Relaxed point defects in CdZn3Te4 (P-43m)

Each is one defect in a periodic cell, named by the atoms that it adds and removes. Nearby atoms may have rearranged, and its site needn't be the most stable one. Unless it was free, the lattice is the bulk crystal's, which may come from another functional.

In in place of one Zn atom (Cd6InTe24Zn17, charge -1), relaxed in r2SCAN+rVV10:
48
Lattice="-6.1919 -6.1919 6.1919 -6.1919 6.1919 6.1919 -6.1919 0 -12.3838" pbc="T T T"
Te -10.786 -1.733 -7.767
Te -7.971 1.333 -7.709
Cd -6.134 -0.077 -6.198
Cd -12.324 -0.004 -6.245
Zn -9.383 2.961 -6.153
Cd -12.25 -6.124 -6.098
Zn -9.348 -3.23 -6.06
Te -7.761 -1.649 -4.584
Te -10.835 1.548 -4.481
Te -10.924 -4.434 -4.384
Zn -6.179 -3.089 -3.067
Zn -9.145 0.03 -3.09
Zn -3.088 -0.019 -3.143
Zn -12.44 3.089 -3.037
In -13.41 -2.059 -2.061
Te -10.731 4.574 -1.66
Te -4.562 -1.596 -1.616
Te -14.021 1.598 -1.567
Te -7.697 1.673 -1.637
Te -10.467 -1.538 -1.518
Zn -9.143 -3.135 0.024
Cd -12.269 -0.003 0.013
Cd -6.174 0.007 -0.011
Zn -9.254 3.105 -0.049
Te -10.745 -4.588 1.558
Te -14.046 -1.603 1.558
Te -7.735 -1.603 1.64
Te -4.566 1.597 1.606
Te -10.732 1.67 1.616
Te -7.767 4.596 1.554
Zn -12.38 -3.048 2.975
Zn -15.534 0.07 2.984
Zn -6.226 -3.134 3.136
Zn -3.174 -0.158 3.06
Zn -9.241 0.038 3.06
Zn -6.179 3.122 3.062
Te -10.769 -1.606 4.454
Te -7.792 -4.675 4.582
Te -13.943 1.551 4.554
Te -7.759 1.633 4.55
Te -4.587 4.583 4.581
Zn -9.359 -3.16 6.055
Cd -12.306 -0.026 6.145
Zn -9.264 3.093 6.167
Te -7.965 -1.533 7.519
Te -10.811 1.66 7.77
Te -7.769 4.566 7.756
Zn -9.32 0.02 9.2

In in place of one Zn atom (Cd6InTe24Zn17, charge -3), loosely relaxed in r2SCAN+rVV10:
48
Lattice="-6.1919 -6.1919 6.1919 -6.1919 6.1919 6.1919 -6.1919 0 -12.3838" pbc="T T T"
Zn -9.273 -0.047 -9.258
Te -7.78 1.571 -7.849
Te -10.776 -1.556 -7.708
Cd -6.222 -0.083 -6.285
Zn -9.303 -3.166 -6.18
Zn -9.423 2.884 -6.243
Cd -12.3 -6.15 -6.137
Cd -12.438 -0.725 -5.627
Te -7.818 -1.592 -4.57
Te -10.877 1.48 -4.562
Te -13.969 4.596 -4.605
Te -10.722 -4.587 -4.482
In -12.589 -2.253 -3.272
Zn -6.194 -3.053 -3.094
Zn -3.031 0.019 -3.12
Zn -12.385 3.078 -3.097
Zn -9.249 0.068 -3.048
Zn -14.7 -0.951 -2.538
Te -10.71 4.567 -1.664
Te -4.542 -1.568 -1.647
Te -14.021 1.618 -1.639
Te -7.716 1.671 -1.629
Te -10.477 -1.53 -1.391
Cd -12.381 0.014 -0.058
Cd -6.182 -0.029 0.001
Zn -9.235 3.144 -0.006
Zn -9.096 -3.178 0.061
Te -14.058 -1.696 1.429
Te -10.738 -4.667 1.509
Te -4.587 1.57 1.616
Te -10.785 1.692 1.583
Te -7.712 4.631 1.569
Te -7.863 -1.479 1.671
Zn -12.427 -3.132 2.847
Zn -15.386 -0.041 3
Zn -6.251 -2.879 3.145
Zn -6.263 3.026 3.12
Zn -9.336 0.149 3.171
Te -10.917 -1.66 4.312
Te -7.767 -4.557 4.595
Te -13.883 1.532 4.577
Te -4.659 4.495 4.638
Te -7.71 1.537 4.686
Zn -9.408 -3.122 6.067
Zn -9.289 3.072 6.169
Cd -12.098 0.034 6.256
Te -9.03 -0.888 7.229
Te -10.887 1.917 7.886

In in place of one Zn atom (Cd6InTe24Zn17, charge -2, atomic moments summing to 0.5 μB), loosely relaxed in r2SCAN+rVV10:
48
Lattice="-6.1919 -6.1919 6.1919 -6.1919 6.1919 6.1919 -6.1919 0 -12.3838" pbc="T T T"
Zn -9.271 -0.041 -9.241
Te -7.784 1.578 -7.826
Te -10.806 4.514 -7.76
Te -10.752 -1.631 -7.725
Zn -9.294 -3.209 -6.161
Cd -6.196 -0.049 -6.248
Zn -9.393 2.905 -6.23
Cd -12.384 -0.421 -5.844
Te -7.804 -1.613 -4.589
Te -13.983 4.578 -4.59
Te -10.763 -4.584 -4.485
Te -10.817 1.498 -4.509
In -12.666 -2.321 -3.343
Zn -6.256 3.058 -3.302
Zn -6.194 -3.057 -3.086
Zn -3.054 -0.014 -3.095
Zn -12.396 3.076 -3.087
Zn -9.225 -0.005 -3.007
Zn -14.807 -0.764 -2.709
Te -7.745 -4.622 -1.624
Te -4.556 -1.594 -1.61
Te -13.97 1.56 -1.604
Te -7.729 1.645 -1.612
Te -10.734 4.56 -1.641
Te -10.544 -1.584 -1.407
Cd -12.307 0.01 0.027
Cd -6.174 -0.022 0.019
Zn -9.242 3.122 -0.005
Zn -9.13 -3.156 0.091
Cd -18.509 0.024 0.051
Te -14.058 -1.676 1.461
Te -10.742 -4.654 1.559
Te -4.568 1.584 1.624
Te -10.748 1.682 1.636
Te -7.74 4.638 1.552
Te -7.836 -1.501 1.687
Zn -15.427 -0.043 3.03
Zn -6.245 -2.963 3.124
Zn -6.232 3.088 3.072
Zn -9.3 0.109 3.203
Te -10.94 -1.648 4.358
Te -7.78 -4.587 4.597
Te -7.688 1.613 4.645
Zn -9.426 -3.151 6.048
Cd -12.205 0.075 6.204
Zn -9.319 3.037 6.205
Te -8.852 -0.867 7.085
Te -10.868 1.789 7.913

In in place of one Zn atom (Cd12InTe48Zn35, charge +1), relaxed in r2SCAN+rVV10:
96
Lattice="6.1919 12.3838 6.1919 6.1919 6.1919 -12.3838 -6.1919 12.3838 -6.1919" pbc="T T T"
Te 4.564 13.997 -14.005
Te 1.61 16.961 -13.993
Zn 3.099 15.476 -12.378
Cd 0.049 18.536 -12.33
Zn 3.155 21.641 -12.327
Te 4.501 10.871 -10.876
Te 1.595 14 -10.781
Te -1.617 16.959 -10.773
Te 4.585 16.965 -10.783
Te 1.619 20.188 -10.759
Te 7.803 20.182 -10.77
Te 4.605 23.176 -10.762
In 6.195 9.296 -9.286
Zn 0 15.483 -9.286
Zn 6.19 15.488 -9.29
Zn 3.103 18.559 -9.281
Zn 0.002 21.666 -9.271
Zn 6.192 21.657 -9.287
Zn 3.09 24.756 -9.273
Zn 6.189 27.85 -9.285
Zn 3.044 12.424 -9.247
Te 1.594 10.772 -7.796
Te -1.6 13.984 -7.814
Te 4.574 14.006 -7.807
Te 1.604 16.964 -7.801
Te 7.797 16.967 -7.798
Te 4.581 20.181 -7.807
Te 1.601 23.156 -7.792
Te 7.782 23.17 -7.809
Te 4.573 26.379 -7.8
Te 4.495 7.713 -7.711
Te 7.889 10.873 -7.7
Cd -0.015 6.202 -6.188
Cd 0.004 12.4 -6.185
Zn -3.037 15.52 -6.232
Zn 3.084 15.484 -6.185
Zn 9.277 15.477 -6.196
Cd 0.013 18.592 -6.203
Cd 6.182 18.574 -6.198
Zn 9.231 21.633 -6.24
Zn 3.096 21.663 -6.199
Cd 6.179 24.775 -6.193
Zn 3.047 9.329 -6.134
Cd 6.144 12.448 -6.138
Te -4.493 13.899 -4.666
Te 1.596 7.79 -4.568
Te -1.59 10.764 -4.596
Te 4.588 10.773 -4.569
Te 1.616 13.988 -4.578
Te 7.809 14.002 -4.562
Te -1.584 16.971 -4.588
Te 4.585 16.963 -4.588
Te 10.775 16.959 -4.581
Te 1.618 20.18 -4.587
Te 7.789 20.182 -4.582
Te 4.582 23.156 -4.594
Zn 3.097 6.183 -3.093
Zn -0.001 9.285 -3.085
Zn -3.029 12.335 -3.05
Zn 3.086 12.375 -3.084
Zn 0.019 15.478 -3.095
Zn 6.171 15.474 -3.088
Zn 9.227 18.52 -3.128
Zn -3.03 18.621 -3.131
Zn 3.096 18.565 -3.101
Zn 0.012 21.672 -3.118
Zn 6.174 21.671 -3.1
Zn 3.1 24.759 -3.108
Te 1.604 4.573 -1.614
Te 4.578 7.794 -1.614
Te 1.602 10.768 -1.603
Te -1.592 13.998 -1.604
Te 4.571 13.987 -1.609
Te 1.61 16.967 -1.607
Te 7.776 16.956 -1.59
Te -1.589 20.203 -1.603
Te 4.579 20.182 -1.618
Te 1.619 23.152 -1.618
Cd 0.051 6.257 -0.052
Zn 3.106 9.289 -0.008
Cd 0.011 12.383 0.009
Cd 6.187 12.391 -0.001
Zn 3.088 15.472 -0.002
Zn 9.277 15.47 0.005
Cd 0.016 18.586 -0.001
Zn 3.101 21.662 -0.007
Te 1.62 7.812 1.617
Te 4.586 10.773 1.604
Te 7.799 13.988 1.613
Te 4.579 16.963 1.6
Te 1.615 20.191 1.612
Zn 3.092 12.37 3.087
Zn 6.186 15.478 3.077
Zn 3.094 18.565 3.082
Te 4.575 13.998 4.567
Cd 6.146 12.341 6.139

In in place of one Zn atom (Cd12InTe48Zn35, atomic moments summing to 0.6 μB), relaxed in r2SCAN+rVV10:
96
Lattice="6.1919 12.3838 6.1919 6.1919 6.1919 -12.3838 -6.1919 12.3838 -6.1919" pbc="T T T"
Te 4.562 14.003 -14.005
Te 1.607 16.977 -14
Cd -0.004 12.397 -12.391
Zn 3.091 15.481 -12.393
Cd 0.005 18.554 -12.356
Zn 3.162 21.665 -12.338
Te 4.398 10.928 -10.918
Te 1.571 14.039 -10.793
Te -1.632 16.963 -10.765
Te 4.588 16.96 -10.783
Te 1.62 20.187 -10.782
Te 7.807 20.174 -10.763
Te 4.617 23.175 -10.748
In 6.193 9.277 -9.293
Zn 3.013 12.444 -9.284
Zn -0.011 15.504 -9.301
Zn 6.19 15.474 -9.287
Zn 3.099 18.564 -9.294
Zn 0 21.666 -9.297
Zn 6.192 21.66 -9.293
Zn 3.089 24.765 -9.282
Zn 6.187 27.864 -9.292
Te 1.596 10.771 -7.803
Te -1.57 13.983 -7.847
Te 4.571 13.989 -7.809
Te 1.609 16.966 -7.806
Te 7.797 16.961 -7.797
Te 4.585 20.175 -7.814
Te 10.763 20.183 -7.796
Te 1.602 23.155 -7.801
Te 7.764 23.171 -7.837
Te 4.57 26.387 -7.802
Te 4.382 7.661 -7.655
Te 7.983 10.931 -7.666
Cd -0.01 6.202 -6.182
Cd -0.001 12.391 -6.193
Cd 6.179 12.421 -6.163
Zn -3.013 15.488 -6.25
Zn 3.089 15.476 -6.194
Zn 9.288 15.476 -6.191
Cd 0.011 18.581 -6.2
Cd 6.184 18.571 -6.195
Zn 3.102 21.662 -6.209
Zn 9.216 21.665 -6.246
Zn 3.014 9.29 -6.133
Te -4.378 13.851 -4.733
Te -1.564 10.74 -4.596
Te 4.579 10.767 -4.594
Te 1.614 13.986 -4.582
Te 7.8 14.014 -4.559
Te -1.591 16.969 -4.587
Te 4.579 16.959 -4.59
Te 10.772 16.974 -4.584
Te 1.624 20.178 -4.597
Te 7.795 20.176 -4.588
Te 4.59 23.153 -4.605
Te 1.575 7.782 -4.532
Zn 3.084 6.176 -3.082
Zn -0.002 9.276 -3.075
Zn -3.019 12.326 -3.082
Zn 3.092 12.367 -3.094
Zn 0.009 15.474 -3.097
Zn 6.159 15.465 -3.082
Zn 9.214 18.51 -3.101
Zn -3.015 18.636 -3.109
Zn 3.095 18.563 -3.102
Zn 0.034 21.686 -3.123
Zn 6.188 21.665 -3.108
Zn 3.109 24.758 -3.111
Te 1.602 4.565 -1.594
Te 4.585 7.794 -1.617
Te 1.61 10.765 -1.602
Te -1.595 13.991 -1.606
Te 4.56 13.978 -1.604
Te 7.744 16.932 -1.589
Te 1.605 16.967 -1.604
Te -1.559 20.235 -1.61
Te 4.583 20.177 -1.623
Te 1.63 23.153 -1.631
Cd 0.015 6.23 -0.028
Zn 3.105 9.281 -0.004
Cd 0.013 12.38 0.007
Cd 6.192 12.39 -0.004
Zn 3.085 15.471 0.005
Zn 9.27 15.475 0.007
Cd 0.006 18.588 0
Zn 3.109 21.668 -0.012
Cd -0.001 24.744 -0.03
Te 1.621 7.8 1.615
Te 4.591 10.773 1.6
Te 7.796 13.985 1.617
Te 4.579 16.959 1.607
Te 1.615 20.198 1.604
Zn 3.101 12.367 3.097
Zn 6.181 15.469 3.1
Zn 3.091 18.573 3.081

In in place of one Zn atom (Cd6InTe24Zn17, charge +1), relaxed in HSE06:
48
Lattice="-6.1919 -6.1919 6.1919 -6.1919 6.1919 6.1919 -6.1919 0 -12.3838" pbc="T T T"
Te -7.875 1.526 -7.713
Zn -9.249 -3.054 -6.228
Cd -6.144 -0.042 -6.153
Zn -9.332 3.138 -6.153
Te -10.702 -4.667 -4.666
Te -7.795 -1.614 -4.575
Te -10.791 1.605 -4.581
In -12.387 -3.1 -3.096
Zn -9.239 0.048 -3.129
Zn -3.098 -0.011 -3.095
Zn -12.386 3.101 -3.097
Zn -6.185 3.09 -3.088
Te -7.787 -4.584 -1.599
Te -4.585 -1.605 -1.604
Te -13.982 1.608 -1.611
Te -7.787 1.615 -1.596
Te -10.775 4.572 -1.608
Te -10.702 -1.53 -1.532
Zn -9.245 -3.132 0.046
Cd -12.41 0.037 0.044
Cd -6.192 -0.014 -0.008
Zn -9.283 3.095 0.007
Te -10.777 -4.586 1.617
Te -13.981 -1.614 1.612
Te -7.793 -1.595 1.615
Te -10.772 1.615 1.613
Te -4.6 1.607 1.601
Te -7.802 4.588 1.606
Zn -3.14 -0.033 3.049
Zn -6.202 -3.102 3.087
Zn -15.437 -0.034 3.145
Zn -9.29 0.002 3.096
Zn -12.371 3.092 3.108
Zn -6.208 3.092 3.084
Te -7.801 -4.586 4.575
Te -10.785 -1.597 4.578
Te -4.596 -1.615 4.58
Te -7.807 1.614 4.58
Te -4.59 4.578 4.574
Zn -9.336 -3.136 6.145
Cd -6.169 0.035 6.146
Cd -12.386 -0.014 6.198
Zn -9.294 3.095 6.186
Cd -6.238 6.151 6.152
Te -7.88 -1.531 7.722
Te -10.791 1.616 7.788
Te -7.802 4.576 7.799
Zn -9.34 0.048 9.319

In in place of one Zn atom (Cd6InTe24Zn17, atomic moments summing to 0.7 μB), relaxed in HSE06:
48
Lattice="-6.1919 -6.1919 6.1919 -6.1919 6.1919 6.1919 -6.1919 0 -12.3838" pbc="T T T"
Te -10.804 -1.654 -7.767
Te -7.959 1.45 -7.67
Zn -9.226 -3.099 -6.215
Cd -6.169 -0.04 -6.165
Zn -9.353 3.093 -6.167
Te -10.614 -4.751 -4.71
Te -7.79 -1.617 -4.563
Te -10.799 1.594 -4.556
In -12.395 -3.082 -3.114
Zn -6.19 -3.098 -3.073
Zn -3.099 -0.017 -3.093
Zn -9.217 0.054 -3.093
Zn -12.383 3.1 -3.096
Te -7.786 -4.594 -1.593
Te -4.593 -1.603 -1.597
Te -13.969 1.599 -1.635
Te -7.755 1.65 -1.602
Te -10.767 4.585 -1.618
Te -10.602 -1.472 -1.466
Cd -12.391 0.024 0.026
Cd -6.21 -0.01 -0.003
Zn -9.288 3.102 -0.005
Zn -9.219 -3.105 0.055
Te -10.752 -4.601 1.596
Te -13.964 -1.656 1.572
Te -1.621 -1.61 1.621
Te -10.781 1.639 1.611
Te -4.602 1.598 1.598
Te -7.801 4.593 1.595
Te -7.785 -1.583 1.655
Zn -12.356 -3.107 3.056
Zn -6.231 -3.099 3.131
Zn -15.397 -0.063 3.106
Zn -3.176 -0.06 3.089
Zn -9.296 0.036 3.096
Zn -6.203 3.094 3.067
Te -10.806 -1.587 4.532
Te -7.825 -4.599 4.597
Te -7.804 1.638 4.576
Te -4.598 4.568 4.558
Zn -9.37 -3.105 6.132
Cd -12.372 -0.013 6.19
Cd -6.187 0.032 6.163
Zn -9.294 3.101 6.197
Cd -6.218 6.15 6.166
Te -8.006 -1.451 7.646
Te -10.833 1.655 7.794
Zn -9.372 0.067 9.294

In in place of one Zn atom (Cd6InTe24Zn17, charge -1), relaxed in HSE06:
48
Lattice="-6.1919 -6.1919 6.1919 -6.1919 6.1919 6.1919 -6.1919 0 -12.3838" pbc="T T T"
Te -10.786 -1.722 -7.76
Te -7.971 1.331 -7.702
Cd -6.136 -0.079 -6.199
Zn -9.377 2.964 -6.153
Cd -12.248 -6.123 -6.099
Zn -9.344 -3.228 -6.067
Te -7.766 -1.644 -4.59
Te -10.835 1.55 -4.491
Te -10.92 -4.437 -4.391
Zn -6.187 -3.095 -3.075
Zn -9.155 0.03 -3.093
Zn -3.09 -0.018 -3.138
Zn -12.442 3.085 -3.042
In -13.407 -2.059 -2.061
Te -10.735 4.572 -1.666
Te -16.957 -1.606 -1.608
Te -4.563 -1.608 -1.618
Te -14.011 1.581 -1.562
Te -7.704 1.668 -1.634
Te -10.478 -1.526 -1.507
Zn -9.145 -3.13 0.024
Cd -12.273 0.003 0.019
Cd -6.17 0.004 -0.013
Zn -9.255 3.109 -0.049
Te -14.034 -1.601 1.543
Te -10.747 -4.588 1.556
Te -7.73 -1.6 1.636
Te -4.572 1.597 1.608
Te -10.727 1.669 1.613
Te -7.768 4.595 1.563
Zn -12.381 -3.048 2.978
Zn -15.53 0.066 2.982
Zn -6.222 -3.13 3.14
Zn -3.174 -0.155 3.062
Zn -9.24 0.035 3.058
Zn -6.177 3.123 3.076
Te -10.771 -1.602 4.46
Te -7.784 -4.676 4.583
Te -13.946 1.549 4.558
Te -7.763 1.627 4.554
Zn -9.364 -3.165 6.052
Cd -12.311 -0.031 6.146
Cd -6.137 0.003 6.138
Zn -9.26 3.092 6.172
Te -7.973 -1.527 7.509
Te -10.81 1.653 7.767
Te -7.766 4.571 7.757
Zn -9.314 0.022 9.2

In in place of one Zn atom (Cd6InTe24Zn17, charge -3), loosely relaxed in HSE06:
48
Lattice="-6.1919 -6.1919 6.1919 -6.1919 6.1919 6.1919 -6.1919 0 -12.3838" pbc="T T T"
Zn -9.278 -0.039 -9.26
Te -7.774 1.582 -7.858
Te -10.779 -1.569 -7.717
Cd -6.223 -0.082 -6.286
Zn -9.427 2.883 -6.25
Zn -9.304 -3.163 -6.179
Cd -12.304 -6.141 -6.135
Cd -12.431 -0.739 -5.626
Te -7.816 -1.589 -4.574
Te -10.881 1.466 -4.566
Te -10.731 -4.581 -4.481
In -12.584 -2.24 -3.256
Zn -6.197 -3.054 -3.093
Zn -3.024 0.021 -3.118
Zn -12.383 3.077 -3.108
Zn -9.245 0.068 -3.048
Zn -14.724 -0.941 -2.554
Te -10.708 4.563 -1.661
Te -4.545 -1.562 -1.648
Te -14.019 1.62 -1.643
Te -7.711 1.669 -1.627
Te -10.471 -1.525 -1.383
Cd -12.385 0.01 -0.062
Cd -6.18 -0.032 0
Zn -9.228 3.138 -0.004
Zn -9.092 -3.188 0.066
Te -14.058 -1.699 1.425
Te -10.74 -4.67 1.513
Te -4.601 1.574 1.617
Te -10.792 1.686 1.576
Te -7.707 4.638 1.561
Te -7.867 -1.479 1.672
Zn -12.421 -3.124 2.856
Zn -15.388 -0.041 3.002
Zn -6.244 -2.897 3.129
Zn -6.28 3.021 3.127
Zn -9.333 0.155 3.172
Te -10.9 -1.649 4.329
Te -7.77 -4.545 4.601
Te -13.878 1.523 4.582
Te -4.675 4.49 4.638
Te -7.714 1.52 4.707
Zn -9.407 -3.108 6.084
Zn -9.296 3.063 6.17
Cd -12.09 0.032 6.26
Te -9.023 -0.841 7.192
Te -7.787 4.596 7.776
Te -10.852 1.877 7.894

In in place of one Zn atom (Cd6InTe24Zn17, charge -2, atomic moments summing to 0.4 μB), loosely relaxed in HSE06:
48
Lattice="-6.1919 -6.1919 6.1919 -6.1919 6.1919 6.1919 -6.1919 0 -12.3838" pbc="T T T"
Zn -9.273 -0.035 -9.236
Te -7.777 1.591 -7.833
Te -10.81 4.511 -7.759
Te -10.759 -1.636 -7.724
Cd -6.203 -0.049 -6.253
Zn -9.289 -3.213 -6.167
Zn -9.398 2.901 -6.231
Cd -12.32 -6.164 -6.144
Cd -12.398 -0.404 -5.862
Te -7.806 -1.612 -4.592
Te -10.767 -4.582 -4.489
Te -10.826 1.484 -4.514
In -12.648 -2.316 -3.34
Zn -6.251 3.071 -3.293
Zn -6.196 -3.055 -3.086
Zn -3.05 -0.013 -3.097
Zn -12.398 3.071 -3.097
Zn -9.229 -0.006 -3.011
Zn -14.816 -0.76 -2.724
Te -7.746 -4.623 -1.623
Te -4.556 -1.591 -1.61
Te -13.966 1.555 -1.611
Te -7.728 1.64 -1.614
Te -10.739 4.555 -1.643
Te -10.539 -1.581 -1.399
Cd -12.313 0.008 0.023
Cd -6.174 -0.025 0.018
Zn -9.242 3.117 -0.004
Zn -9.127 -3.161 0.099
Te -14.057 -1.676 1.455
Te -10.748 -4.655 1.561
Te -4.581 1.581 1.628
Te -10.759 1.678 1.627
Te -7.733 4.636 1.552
Te -7.836 -1.498 1.692
Zn -15.426 -0.044 3.031
Zn -6.233 -2.976 3.11
Zn -6.24 3.079 3.086
Zn -9.3 0.114 3.201
Te -10.917 -1.642 4.383
Te -7.781 -4.574 4.597
Te -7.695 1.594 4.666
Zn -9.418 -3.141 6.073
Cd -12.199 0.076 6.212
Zn -9.319 3.032 6.211
Te -8.862 -0.823 7.06
Te -7.796 4.58 7.795
Te -10.83 1.753 7.92

La in place of one Zn atom (Cd6LaTe24Zn17, charge +1), loosely relaxed in r2SCAN+rVV10:
48
Lattice="-6.1919 -6.1919 6.1919 -6.1919 6.1919 6.1919 -6.1919 0 -12.3838" pbc="T T T"
Te -10.758 -1.758 -7.789
Te -8.021 1.261 -7.635
Cd -6.075 -0.119 -6.159
Cd -12.256 -6.116 -6.078
Zn -9.372 -3.254 -6.066
Zn -9.443 2.895 -6.082
Te -7.774 -1.681 -4.608
Te -13.935 4.548 -4.608
Te -10.866 1.51 -4.461
Te -10.963 -4.401 -4.363
Zn -9.11 0.037 -3.137
Zn -3.072 -0.043 -3.125
Zn -6.204 -3.071 -3.031
Zn -12.444 3.065 -3.022
La -13.437 -2.04 -2.041
Te -7.706 1.666 -1.655
Te -10.721 4.552 -1.682
Te -7.793 -4.634 -1.649
Te -16.916 -1.604 -1.618
Te -4.567 -1.587 -1.607
Te -14.012 1.473 -1.58
Te -10.474 -1.471 -1.452
Zn -9.205 3.13 -0.056
Cd -6.192 -0.001 -0.021
Zn -9.141 -3.167 0.074
Cd -12.126 0.159 0.156
Te -13.991 -1.602 1.465
Te -10.734 -4.607 1.583
Te -7.748 -1.595 1.638
Te -4.575 1.582 1.594
Te -7.741 4.605 1.568
Te -10.644 1.762 1.71
Zn -12.362 -3.074 2.978
Zn -3.202 -0.175 3.003
Zn -15.562 0.081 2.969
Zn -6.159 3.109 3.042
Zn -6.244 -3.126 3.133
Zn -9.214 0.02 3.1
Te -10.785 -1.603 4.459
Te -7.772 -4.683 4.581
Te -7.73 1.647 4.56
Zn -9.414 -3.22 6.006
Cd -12.345 -0.027 6.119
Cd -6.094 -0.002 6.074
Zn -9.24 3.123 6.144
Te -8.03 -1.484 7.451
Te -10.858 1.715 7.701
Zn -9.425 0.111 9.075

La in place of one Zn atom (Cd6LaTe24Zn17, charge -1), loosely relaxed in r2SCAN+rVV10:
48
Lattice="-6.1919 -6.1919 6.1919 -6.1919 6.1919 6.1919 -6.1919 0 -12.3838" pbc="T T T"
Te -10.751 -1.716 -7.775
Te -7.889 1.454 -7.792
Te -10.902 4.316 -7.663
Cd -12.354 -0.104 -6.194
Cd -6.17 -0.067 -6.248
Zn -9.497 2.707 -6.096
Zn -9.331 -3.179 -6.039
Te -7.779 -1.589 -4.557
Te -13.933 4.585 -4.598
Te -10.901 -4.448 -4.428
Te -10.879 1.431 -4.38
Zn -3.054 -0.055 -3.205
Zn -6.185 -3.039 -3.056
Zn -9.214 -0.056 -2.977
Zn -12.353 3.17 -3.028
La -13.896 -1.557 -1.944
Te -7.753 -4.614 -1.662
Te -10.646 4.642 -1.675
Te -4.534 -1.554 -1.636
Te -7.727 1.621 -1.633
Te -10.691 -1.641 -1.533
Te -13.76 1.787 -1.344
Zn -9.204 3.131 -0.068
Zn -9.217 -3.15 -0.005
Cd -6.177 -0.024 -0.003
Cd -18.413 0.047 0.066
Cd -12.028 0.147 0.184
Te -10.746 -4.637 1.542
Te -13.993 -1.64 1.462
Te -7.7 4.578 1.536
Te -7.794 -1.608 1.602
Te -4.555 1.548 1.569
Te -10.58 1.766 1.76
Zn -15.469 0.089 2.906
Zn -12.391 -3.122 2.957
Zn -6.211 2.992 3.027
Zn -6.213 -3.084 3.095
Zn -3.144 -0.119 3.084
Zn -9.226 -0.039 3.148
Te -7.715 -4.741 4.474
Te -10.808 -1.679 4.454
Te -7.745 1.559 4.593
Zn -9.331 -3.307 5.935
Cd -12.287 -0.015 6.114
Zn -9.197 3.153 6.114
Te -8.049 -1.663 7.4
Te -10.838 1.786 7.642
Zn -9.417 0.227 9.153

La in place of one Zn atom (Cd6LaTe24Zn17, charge -3), loosely relaxed in r2SCAN+rVV10:
48
Lattice="-6.1919 -6.1919 6.1919 -6.1919 6.1919 6.1919 -6.1919 0 -12.3838" pbc="T T T"
Te -7.504 1.397 -8.513
Te -10.763 -1.646 -7.775
Te -11.117 3.45 -7.121
Cd -6.396 0.16 -6.361
Zn -9.217 -3.202 -6.154
Zn -8.816 2.224 -5.679
Te -10.863 -4.605 -4.781
Te -7.809 -1.535 -4.603
Te -4.636 1.554 -4.602
Te -10.946 1.261 -4.276
Zn -12.326 3.254 -3.204
Zn -6.2 -2.979 -3.108
Zn -3.025 0.077 -3.112
Zn -9.394 -0.239 -2.888
Te -4.528 -1.534 -1.663
Te -7.853 1.598 -1.672
Te -7.796 -4.46 -1.592
Te -13.791 1.74 -1.622
Te -10.688 4.699 -1.637
Te -10.921 -1.821 -1.52
La -14.385 -1.823 -1.398
Cd -17.341 0.098 -0.995
Cd -6.224 0.002 -0.079
Zn -9.161 3.249 -0.065
Cd -12.035 0.246 0.031
Zn -9.328 -3.093 0.089
Te -7.848 -1.551 1.598
Te -4.612 1.513 1.555
Te -7.662 4.659 1.608
Te -10.606 1.828 1.683
Te -13.767 -1.218 1.764
Zn -12.438 -3.084 3.017
Zn -3.086 -0.228 2.952
Zn -15.538 0.247 3.022
Zn -6.268 -3.035 3.123
Zn -9.408 -0.077 3.107
Zn -6.214 2.965 3.091
Te -7.896 1.434 4.538
Te -7.636 -4.699 4.633
Te -10.8 -1.73 4.584
Cd -12.296 0.072 6.113
Zn -9.112 3.175 6.093
Zn -9.242 -3.216 6.182
Cd -6.279 -0.119 6.244
Te -10.85 1.917 7.606
Te -7.639 4.682 7.563
Te -8.164 -1.471 7.794
Zn -9.645 0.344 9.284

La in place of one Zn atom (Cd6LaTe24Zn17, charge -2, atomic moments summing to 0.5 μB), loosely relaxed in r2SCAN+rVV10:
48
Lattice="-6.1919 -6.1919 6.1919 -6.1919 6.1919 6.1919 -6.1919 0 -12.3838" pbc="T T T"
Zn -9.268 -0.043 -9.265
Te -7.735 1.647 -7.993
Te -10.795 -1.625 -7.738
Zn -9.158 -3.23 -6.435
Zn -9.213 3.102 -6.385
Cd -6.354 -0.079 -6.301
Cd -12.796 -5.478 -5.443
Te -4.532 1.443 -4.696
Te -10.683 1.501 -4.686
Te -7.904 -1.68 -4.562
Te -13.986 4.514 -4.586
La -11.522 -2.956 -3.759
Zn -6.111 2.976 -3.292
Zn -3.044 -0.093 -3.166
Zn -12.24 3.043 -3.223
Zn -6.199 -3.093 -3.05
Zn -9.254 0.047 -2.99
Zn -10.464 -5.18 -2.204
Te -13.826 1.509 -1.812
Te -7.751 -4.612 -1.606
Te -4.561 -1.604 -1.612
Te -7.694 1.625 -1.612
Te -10.77 4.509 -1.622
Te -10.571 -1.373 -1.213
Cd -6.209 -0.05 0.014
Zn -9.303 3.043 -0.025
Zn -9.118 -3.156 0.073
Cd -12.6 -0.026 0.199
Te -16.192 0.922 1.082
Te -10.81 1.617 1.63
Te -4.547 1.55 1.554
Te -7.748 4.483 1.571
Te -14.047 -1.819 1.67
Te -7.746 -1.606 1.714
Zn -6.148 -3.128 3.126
Zn -9.314 0.011 3.107
Zn -6.052 3.086 3.086
Te -7.789 -4.657 4.51
Te -10.844 -1.634 4.47
Te -7.78 1.614 4.53
Te -4.785 4.629 4.713
Zn -9.365 -3.145 6.003
Cd -12.373 -0.029 6.181
Cd -6.325 -0.014 6.233
Zn -9.265 3.066 6.157
Te -8.077 -1.582 7.696
Te -10.767 1.601 7.792
Zn -9.444 -0.075 9.39
